Relaxed structures: La3Ni2N3P2

In La3Ni2N3P2, a fraction x of the P atoms was replaced by Sb. Every composition used one cell of 20 atoms with 4 of these sites, and the atoms and the lattice relaxed.

La3Ni2N3P2 (I4/mmm), relaxed in PBEsol:
{"group": "I4/mmm", "cell": {"a": 3.767, "c": 21.273}, "sites": [["La", "2a", 0, 0, 0], ["La", "4e", 0, 0, 0.377], ["N", "2b", 0, 0, 0.5], ["N", "4e", 0, 0, 0.1146], ["Ni", "4d", 0, 0.5, 0.25], ["P", "4e", 0, 0, 0.1947]]}

La3Ni2N3P2 (I4/mmm), relaxed in HSE06:
{"group": "I4/mmm", "cell": {"a": 3.79, "c": 21.314}, "sites": [["La", "2a", 0, 0, 0], ["La", "4e", 0, 0, 0.3761], ["N", "2b", 0, 0, 0.5], ["N", "4e", 0, 0, 0.1152], ["Ni", "4d", 0, 0.5, 0.25], ["P", "4e", 0, 0, 0.1949]]}

La3Ni2N3P2 (I4/mmm), relaxed in HSE03:
{"group": "I4/mmm", "cell": {"a": 3.793, "c": 21.319}, "sites": [["La", "2a", 0, 0, 0], ["La", "4e", 0, 0, 0.3763], ["N", "2b", 0, 0, 0.5], ["N", "4e", 0, 0, 0.1152], ["Ni", "4d", 0, 0.5, 0.25], ["P", "4e", 0, 0, 0.1949]]}

La6Ni4N6SbP3 (Amm2), relaxed in PBEsol:
{"group": "Amm2", "cell": {"a": 5.402, "b": 5.393, "c": 21.724}, "sites": [["La", "2a", 0, 0, 0.0041], ["La", "2a", 0, 0, 0.3844], ["La", "2a", 0, 0, 0.6231], ["La", "2b", 0.5, 0, 0.122], ["La", "2b", 0.5, 0, 0.5014], ["La", "2b", 0.5, 0, 0.8842], ["N", "2a", 0, 0, 0.1151], ["N", "2a", 0, 0, 0.5009], ["N", "2a", 0, 0, 0.8972], ["N", "2b", 0.5, 0, 0.3854], ["N", "2b", 0.5, 0, 0.6129], ["N", "2b", 0.5, 0, 0.9999], ["Ni", "8f", 0.2688, 0.2326, 0.2439], ["P", "2a", 0, 0, 0.1933], ["P", "2b", 0.5, 0, 0.3062], ["P", "2b", 0.5, 0, 0.6917], ["Sb", "2a", 0, 0, 0.8027]]}

La6Ni4N6SbP3 (Amm2), relaxed in HSE06:
{"group": "Amm2", "cell": {"a": 5.438, "b": 5.431, "c": 21.724}, "sites": [["La", "2a", 0, 0, 0.0037], ["La", "2a", 0, 0, 0.3832], ["La", "2a", 0, 0, 0.6238], ["La", "2b", 0.5, 0, 0.123], ["La", "2b", 0.5, 0, 0.5016], ["La", "2b", 0.5, 0, 0.8832], ["N", "2a", 0, 0, 0.1157], ["N", "2a", 0, 0, 0.501], ["N", "2a", 0, 0, 0.8961], ["N", "2b", 0.5, 0, 0.3848], ["N", "2b", 0.5, 0, 0.6135], ["N", "2b", 0.5, 0, 0.9998], ["Ni", "8f", 0.2694, 0.2317, 0.2443], ["P", "2a", 0, 0, 0.1937], ["P", "2b", 0.5, 0, 0.3059], ["P", "2b", 0.5, 0, 0.6922], ["Sb", "2a", 0, 0, 0.8017]]}

La3Ni2N3SbP (Cmcm), relaxed in PBEsol:
{"group": "Cmcm", "cell": {"a": 5.649, "b": 21.997, "c": 5.355}, "sites": [["La", "4c", 0, 0.1321, 0.25], ["La", "4c", 0, 0.2477, 0.75], ["La", "4c", 0, 0.3645, 0.25], ["N", "4c", 0, 0.1357, 0.75], ["N", "4c", 0, 0.2511, 0.25], ["N", "4c", 0, 0.3526, 0.75], ["Ni", "8e", 0.2102, 0, 0], ["P", "4c", 0, 0.0582, 0.75], ["Sb", "4c", 0, 0.4468, 0.75]]}

La3Ni2N3SbP (Cmcm), relaxed in HSE06:
{"group": "Cmcm", "cell": {"a": 5.693, "b": 21.995, "c": 5.385}, "sites": [["La", "4c", 0, 0.1309, 0.25], ["La", "4c", 0, 0.2481, 0.75], ["La", "4c", 0, 0.3652, 0.25], ["N", "4c", 0, 0.1351, 0.75], ["N", "4c", 0, 0.2513, 0.25], ["N", "4c", 0, 0.3536, 0.75], ["Ni", "8e", 0.2098, 0, 0], ["P", "4c", 0, 0.0578, 0.75], ["Sb", "4c", 0, 0.4476, 0.75]]}

La3Ni2N3SbP (Cmcm), relaxed in HSE03:
{"group": "Cmcm", "cell": {"a": 5.694, "b": 22.006, "c": 5.391}, "sites": [["La", "4c", 0, 0.1312, 0.25], ["La", "4c", 0, 0.2481, 0.75], ["La", "4c", 0, 0.365, 0.25], ["N", "4c", 0, 0.1351, 0.75], ["N", "4c", 0, 0.2512, 0.25], ["N", "4c", 0, 0.3535, 0.75], ["Ni", "8e", 0.2097, 0, 0], ["P", "4c", 0, 0.0579, 0.75], ["Sb", "4c", 0, 0.4475, 0.75]]}

La6Ni4N6Sb3P (Amm2), relaxed in PBEsol:
{"group": "Amm2", "cell": {"a": 5.493, "b": 5.486, "c": 22.851}, "sites": [["La", "2a", 0, 0, 0.004], ["La", "2a", 0, 0, 0.3923], ["La", "2a", 0, 0, 0.6157], ["La", "2b", 0.5, 0, 0.1159], ["La", "2b", 0.5, 0, 0.5019], ["La", "2b", 0.5, 0, 0.8939], ["N", "2a", 0, 0, 0.1115], ["N", "2a", 0, 0, 0.5016], ["N", "2a", 0, 0, 0.9003], ["N", "2b", 0.5, 0, 0.0011], ["N", "2b", 0.5, 0, 0.3984], ["N", "2b", 0.5, 0, 0.603], ["Ni", "8f", 0.2273, 0.2285, 0.2417], ["P", "2a", 0, 0, 0.1861], ["Sb", "2a", 0, 0, 0.808], ["Sb", "2b", 0.5, 0, 0.3069], ["Sb", "2b", 0.5, 0, 0.6928]]}

La6Ni4N6Sb3P (Amm2), relaxed in HSE06:
{"group": "Amm2", "cell": {"a": 5.543, "b": 5.535, "c": 22.771}, "sites": [["La", "2a", 0, 0, 0.0037], ["La", "2a", 0, 0, 0.3911], ["La", "2a", 0, 0, 0.617], ["La", "2b", 0.5, 0, 0.1173], ["La", "2b", 0.5, 0, 0.5021], ["La", "2b", 0.5, 0, 0.8928], ["N", "2a", 0, 0, 0.1123], ["N", "2a", 0, 0, 0.5013], ["N", "2a", 0, 0, 0.8992], ["N", "2b", 0.5, 0, 0.0007], ["N", "2b", 0.5, 0, 0.3973], ["N", "2b", 0.5, 0, 0.604], ["Ni", "8f", 0.227, 0.2281, 0.2418], ["P", "2a", 0, 0, 0.1869], ["Sb", "2a", 0, 0, 0.807], ["Sb", "2b", 0.5, 0, 0.306], ["Sb", "2b", 0.5, 0, 0.694]]}

La3Ni2N3Sb2 (I4/mmm), relaxed in r2SCAN:
{"group": "I4/mmm", "cell": {"a": 3.94, "c": 23.606}, "sites": [["La", "2a", 0, 0, 0], ["La", "4e", 0, 0, 0.3923], ["N", "2b", 0, 0, 0.5], ["N", "4e", 0, 0, 0.1007], ["Ni", "4d", 0, 0.5, 0.25], ["Sb", "4e", 0, 0, 0.1895]]}

La3Ni2N3Sb2 (I4/mmm), relaxed in PBEsol:
{"group": "I4/mmm", "cell": {"a": 3.878, "c": 23.66}, "sites": [["La", "2a", 0, 0, 0], ["La", "4e", 0, 0, 0.3933], ["N", "2b", 0, 0, 0.5], ["N", "4e", 0, 0, 0.0999], ["Ni", "4d", 0, 0.5, 0.25], ["Sb", "4e", 0, 0, 0.1882]]}

La3Ni2N3Sb2 (I4/mmm), relaxed in HSE06:
{"group": "I4/mmm", "cell": {"a": 3.919, "c": 23.516}, "sites": [["La", "2a", 0, 0, 0], ["La", "4e", 0, 0, 0.3918], ["N", "2b", 0, 0, 0.5], ["N", "4e", 0, 0, 0.101], ["Ni", "4d", 0, 0.5, 0.25], ["Sb", "4e", 0, 0, 0.1893]]}

La3Ni2N3Sb2 (I4/mmm), relaxed in HSE03:
{"group": "I4/mmm", "cell": {"a": 3.92, "c": 23.55}, "sites": [["La", "2a", 0, 0, 0], ["La", "4e", 0, 0, 0.3921], ["N", "2b", 0, 0, 0.5], ["N", "4e", 0, 0, 0.1009], ["Ni", "4d", 0, 0.5, 0.25], ["Sb", "4e", 0, 0, 0.1892]]}
